Relaxed crystal structures

CsMn4Cl9 (I41/a), relaxed in r2SCAN+U+rVV10:
{"group": "I4_1/a", "origin": 2, "cell": {"a": 11.588, "c": 10.296}, "sites": [["Cs", "4a", 0, 0.25, 0.125], ["Mn", "16f", 0.1039, 0.0431, 0.6321], ["Cl", "4b", 0, 0.25, 0.625], ["Cl", "16f", 0.0971, 0.0427, 0.3808], ["Cl", "16f", 0.1021, 0.0512, 0.8708]]}

Na2Mn3Cl8 (R-3m), relaxed in r2SCAN+U+rVV10:
{"group": "R-3m", "cell": {"a": 7.398, "c": 19.449}, "sites": [["Na", "6c", 0, 0, 0.159], ["Mn", "9e", 0.5, 0, 0], ["Cl", "6c", 0, 0, 0.4061], ["Cl", "18h", 0.8262, 0.1738, 0.0736]]}

NaMnCl3 (R-3), relaxed in r2SCAN+U+rVV10:
{"group": "R-3", "cell": {"a": 6.56, "c": 18.422}, "sites": [["Na", "6c", 0, 0, 0.3525], ["Mn", "6c", 0, 0, 0.1594], ["Cl", "18f", 0.3225, 0.0252, 0.2451]]}

Li2MnCl4 (Imma), relaxed in r2SCAN+U+rVV10:
{"group": "Imma", "cell": {"a": 7.304, "b": 7.452, "c": 10.369}, "sites": [["Li", "4e", 0, 0.25, 0.1394], ["Mn", "4b", 0, 0, 0.5], ["Li", "4d", 0.25, 0.25, 0.75], ["Cl", "8h", 0, 0.9846, 0.2594], ["Cl", "8i", 0.2591, 0.25, 0.998]]}

Cs3Mn4Sb2Cl17 (P-3m1), relaxed in r2SCAN+U+rVV10:
{"group": "P-3m1", "cell": {"a": 7.409, "c": 15.077}, "sites": [["Mn", "1a", 0, 0, 0], ["Mn", "3e", 0.5, 0, 0], ["Cl", "2d", "1/3", "2/3", 0.0905], ["Cl", "6i", 0.8333, 0.1667, 0.0923], ["Cs", "2d", "2/3", "1/3", 0.3052], ["Cl", "6i", 0.1671, 0.8329, 0.2925], ["Sb", "2d", "1/3", "2/3", 0.3793], ["Cs", "1b", 0, 0, 0.5], ["Cl", "3f", 0.5, 0, 0.5]]}

Na11Mn2I4Cl11 (I-4m2), relaxed in r2SCAN+U+rVV10:
{"group": "I-4m2", "cell": {"a": 3.973, "c": 90.906}, "sites": [["Na", "2a", 0, 0, 0], ["Cl", "2b", 0, 0, 0.5], ["I", "4e", 0, 0, 0.0367], ["Mn", "4f", 0, 0.5, 0.0566], ["I", "4e", 0, 0, 0.5765], ["Na", "4e", 0, 0, 0.6134], ["Cl", "4e", 0, 0, 0.1121], ["Na", "4e", 0, 0, 0.143], ["Cl", "4e", 0, 0, 0.6434], ["Na", "4e", 0, 0, 0.6738], ["Cl", "4e", 0, 0, 0.1737], ["Na", "4e", 0, 0, 0.2042], ["Cl", "4e", 0, 0, 0.7043], ["Na", "4e", 0, 0, 0.7348], ["Cl", "4e", 0, 0, 0.2347]]}

Li5MnCl7 (P2/m), relaxed in r2SCAN+U+rVV10:
{"group": "P2/m", "cell": {"a": 6.345, "b": 3.666, "c": 21.012, "beta": 95.89}, "sites": [["Mn", "1a", 0, 0, 0], ["Mn", "1e", 0.5, 0.5, 0], ["Cl", "2m", 0.6881, 0, 0.0677], ["Cl", "2n", 0.1915, 0.5, 0.066], ["Li", "2m", 0.7312, 0, 0.1876], ["Cl", "2m", 0.0728, 0, 0.2228], ["Cl", "2n", 0.5651, 0.5, 0.2199], ["Li", "2m", 0.4111, 0, 0.2918], ["Li", "2n", 0.9501, 0.5, 0.2908], ["Cl", "2m", 0.7847, 0, 0.3601], ["Cl", "2n", 0.2881, 0.5, 0.362], ["Li", "2m", 0.1413, 0, 0.4312], ["Li", "2n", 0.6453, 0.5, 0.4297], ["Cl", "1g", 0.5, 0, 0.5], ["Cl", "1f", 0, 0.5, 0.5]]}

Li11Mn2Cl15 (Immm), relaxed in r2SCAN+U+rVV10:
{"group": "Immm", "cell": {"a": 3.667, "b": 4.997, "c": 55.366}, "sites": [["Li", "2a", 0, 0, 0], ["Cl", "2d", 0.5, 0, 0.5], ["Li", "4i", 0, 0, 0.5322], ["Cl", "4j", 0.5, 0, 0.0325], ["Li", "4i", 0, 0, 0.0657], ["Cl", "4j", 0.5, 0, 0.5648], ["Li", "4i", 0, 0, 0.5959], ["Cl", "4j", 0.5, 0, 0.0976], ["Li", "4i", 0, 0, 0.1335], ["Cl", "4j", 0.5, 0, 0.6297], ["Li", "4i", 0, 0, 0.6573], ["Cl", "4j", 0.5, 0, 0.1631], ["Cl", "4j", 0.5, 0, 0.6991], ["Mn", "4i", 0, 0, 0.7266], ["Cl", "4j", 0.5, 0, 0.2375]]}

Na3MnThCl9 (R-3), relaxed in r2SCAN+U+rVV10:
{"group": "R-3", "cell": {"a": 6.659, "c": 56.032}, "sites": [["Mn", "6c", 0, 0, 0.3362], ["Na", "6c", 0, 0, 0.0495], ["Na", "6c", 0, 0, 0.7257], ["Na", "6c", 0, 0, 0.1658], ["Th", "6c", 0, 0, 0.4437], ["Cl", "18f", 0.3673, 0.0119, 0.0253], ["Cl", "18f", 0.0162, 0.6885, 0.0826], ["Cl", "18f", 0.6613, 0.6609, 0.138]]}

Li11Mn2Br2Cl13 (Immm), relaxed in r2SCAN+U+rVV10:
{"group": "Immm", "cell": {"a": 3.704, "b": 4.98, "c": 57.001}, "sites": [["Li", "2a", 0, 0, 0], ["Cl", "2d", 0.5, 0, 0.5], ["Li", "4i", 0, 0, 0.5312], ["Cl", "4j", 0.5, 0, 0.0316], ["Li", "4i", 0, 0, 0.0639], ["Cl", "4j", 0.5, 0, 0.5629], ["Li", "4i", 0, 0, 0.593], ["Cl", "4j", 0.5, 0, 0.0947], ["Li", "4i", 0, 0, 0.1297], ["Cl", "4j", 0.5, 0, 0.6261], ["Li", "4i", 0, 0, 0.6525], ["Cl", "4j", 0.5, 0, 0.1581], ["Br", "4j", 0.5, 0, 0.6973], ["Mn", "4i", 0, 0, 0.7271], ["Cl", "4j", 0.5, 0, 0.2383]]}

K3MnThCl9 (R-3), relaxed in r2SCAN+U+rVV10:
{"group": "R-3", "cell": {"a": 7.142, "c": 54.715}, "sites": [["Mn", "6c", 0, 0, 0.3351], ["K", "6c", 0, 0, 0.0429], ["K", "6c", 0, 0, 0.7391], ["K", "6c", 0, 0, 0.1464], ["Th", "6c", 0, 0, 0.4463], ["Cl", "18f", 0.4105, 0.009, 0.0266], ["Cl", "18f", 0.0777, 0.7585, 0.0856], ["Cl", "18f", 0.5826, 0.566, 0.1398]]}

Na3MnThCl9 (P321), relaxed in r2SCAN+U+rVV10:
{"group": "P321", "cell": {"a": 11.731, "c": 6.223}, "sites": [["Mn", "1a", 0, 0, 0], ["Mn", "1b", 0, 0, 0.5], ["Th", "2d", "1/3", "2/3", 0.5033], ["Na", "3e", 0.3385, 0, 0], ["Na", "3f", 0.6832, 0, 0.5], ["Cl", "6g", 0.104, 0.9063, 0.7511], ["Cl", "6g", 0.4307, 0.5462, 0.748], ["Cl", "6g", 0.2247, 0.7764, 0.2578]]}

Na3MnThCl9 (C2/m), relaxed in r2SCAN+U+rVV10:
{"group": "C2/m", "cell": {"a": 6.632, "b": 11.576, "c": 19.38, "beta": 103.83}, "sites": [["Mn", "4g", 0, 0.3369, 0], ["Cl", "4i", 0.4103, 0, 0.0759], ["Cl", "8j", 0.8767, 0.1832, 0.0755], ["Na", "8j", 0.7676, 0.3392, 0.1652], ["Cl", "4i", 0.1583, 0, 0.2504], ["Cl", "8j", 0.6647, 0.1654, 0.2494], ["Th", "4i", 0.882, 0, 0.3323], ["Cl", "4i", 0.6077, 0, 0.4145], ["Cl", "8j", 0.1049, 0.1648, 0.4148], ["Na", "4h", 0, 0.3332, 0.5]]}
